Relaxed structures: Pb(001) on N-ended Ta2N(−12−11) (ε-Fe2N structure)

The metal film is strained to fit the substrate, and the learned potential PET-MAD placed it. DFT then relaxed the substrate's upper half and the film's two nearest planes, with the rest of the film rigid.

The strained film alone (32 Pb atoms), relaxed in r2SCAN+rVV10:
32
Lattice="7.2167 0 0 2.8489 14.1494 0 0 0 28.4691" pbc="T T F"
Pb 5.182 5.374 15.444
Pb 1.7 1.881 15.465
Pb 5.241 1.944 15.466
Pb 1.494 5.405 15.495
Pb 4.888 8.913 15.465
Pb 8.633 8.909 15.456
Pb 4.823 12.426 15.479
Pb 8.28 12.454 15.505
Pb 6.837 7.162 17.64
Pb 3.605 0.086 17.674
Pb 7.224 0.082 17.67
Pb 3.376 3.629 17.701
Pb 7.034 3.623 17.697
Pb 3.249 7.156 17.695
Pb 6.657 10.631 17.676
Pb 3.037 10.746 17.682
Pb 1.711 1.856 20.28
Pb 5.319 1.856 20.28
Pb 1.521 5.393 20.28
Pb 5.13 5.393 20.28
Pb 4.94 8.931 20.28
Pb 8.548 8.931 20.28
Pb 4.75 12.468 20.28
Pb 8.358 12.468 20.28
Pb 3.61 0.087 22.757
Pb 7.219 0.087 22.757
Pb 3.42 3.625 22.757
Pb 7.029 3.625 22.757
Pb 3.23 7.162 22.757
Pb 6.839 7.162 22.757
Pb 3.041 10.699 22.757
Pb 6.649 10.699 22.757

The substrate's slab alone (24 N and 48 Ta atoms), relaxed in r2SCAN+rVV10:
72
Lattice="7.2167 0 0 2.8489 14.1494 0 0 0 28.4691" pbc="T T F"
N 7.007 1.796 5.5
N 3.145 6.513 5.501
N 8.431 8.871 5.5
N 4.569 13.588 5.501
Ta 7.266 3.865 5.649
Ta 5.224 6.359 5.649
Ta 8.691 10.94 5.649
Ta 6.649 13.434 5.649
Ta 1.958 1.602 5.676
Ta 3.382 8.676 5.676
Ta 4.875 1.981 5.88
Ta 2.906 4.387 5.88
Ta 6.299 9.056 5.88
Ta 4.33 11.462 5.88
Ta 8.278 6.776 5.95
Ta 9.702 13.851 5.95
N 6.759 5.533 6.813
N 8.183 12.608 6.813
Ta 7.16 1.908 7.843
Ta 5.253 4.3 7.81
Ta 3.284 6.641 7.844
Ta 8.584 8.983 7.843
Ta 6.677 11.374 7.81
Ta 4.708 13.716 7.844
N 5.013 2.166 7.97
N 3.113 4.486 7.971
N 6.437 9.24 7.97
N 4.537 11.561 7.971
Ta 4.836 0.018 8.198
Ta 2.894 2.368 8.208
Ta 0.973 4.736 8.197
Ta 6.26 7.093 8.198
Ta 4.318 9.442 8.208
Ta 2.398 11.811 8.197
N 1.424 1.166 9.18
N 2.849 8.241 9.18
Ta 5.22 2.312 10.129
Ta 3.297 4.66 10.129
Ta 6.644 9.386 10.129
Ta 4.721 11.734 10.129
Ta 8.61 7.049 10.199
Ta 10.035 14.123 10.199
N 5.065 0.176 10.375
N 1.173 4.93 10.375
N 6.489 7.251 10.375
N 2.597 12.005 10.375
Ta 2.927 0.447 10.511
Ta 1.016 2.781 10.511
Ta 6.257 5.122 10.54
Ta 4.351 7.522 10.511
Ta 2.441 9.855 10.511
Ta 7.681 12.197 10.54
N 4.735 3.876 11.488
N 6.159 10.951 11.488
Ta 3.233 2.647 12.396
Ta 4.658 9.722 12.396
Ta 5.227 0.345 12.538
Ta 1.371 5.056 12.538
Ta 6.652 7.42 12.538
Ta 2.795 12.131 12.538
Ta 6.292 3.037 12.612
Ta 4.219 5.569 12.612
Ta 7.717 10.111 12.612
Ta 5.644 12.644 12.612
N 3.087 0.566 12.834
Ta 0.91 0.745 12.796
N 1.164 2.914 12.834
N 4.511 7.641 12.834
Ta 2.334 7.819 12.796
N 2.589 9.989 12.834
N 8.124 6.651 13.644
N 9.549 13.726 13.644

The strained film alone (32 Pb atoms), relaxed in r2SCAN+rVV10:
32
Lattice="7.2167 0 0 2.8489 14.1494 0 0 0 28.4691" pbc="T T F"
Pb 1.837 0.846 15.6
Pb 5.446 0.846 15.6
Pb 1.647 4.383 15.6
Pb 5.256 4.383 15.6
Pb 5.066 7.92 15.6
Pb 8.674 7.92 15.6
Pb 4.876 11.458 15.6
Pb 8.484 11.458 15.6
Pb 3.546 2.615 17.826
Pb 7.155 2.615 17.826
Pb 3.357 6.152 17.826
Pb 6.965 6.152 17.826
Pb 3.167 9.69 17.826
Pb 6.775 9.69 17.826
Pb 2.977 13.227 17.826
Pb 6.585 13.227 17.826
Pb 1.839 0.85 20.411
Pb 5.447 0.85 20.411
Pb 1.649 4.387 20.411
Pb 5.258 4.387 20.411
Pb 5.068 7.925 20.411
Pb 8.676 7.925 20.411
Pb 4.878 11.462 20.411
Pb 8.486 11.462 20.411
Pb 3.548 2.619 22.888
Pb 7.157 2.619 22.888
Pb 3.358 6.156 22.888
Pb 6.967 6.156 22.888
Pb 3.169 9.693 22.888
Pb 6.777 9.693 22.888
Pb 2.979 13.231 22.888
Pb 6.587 13.231 22.888
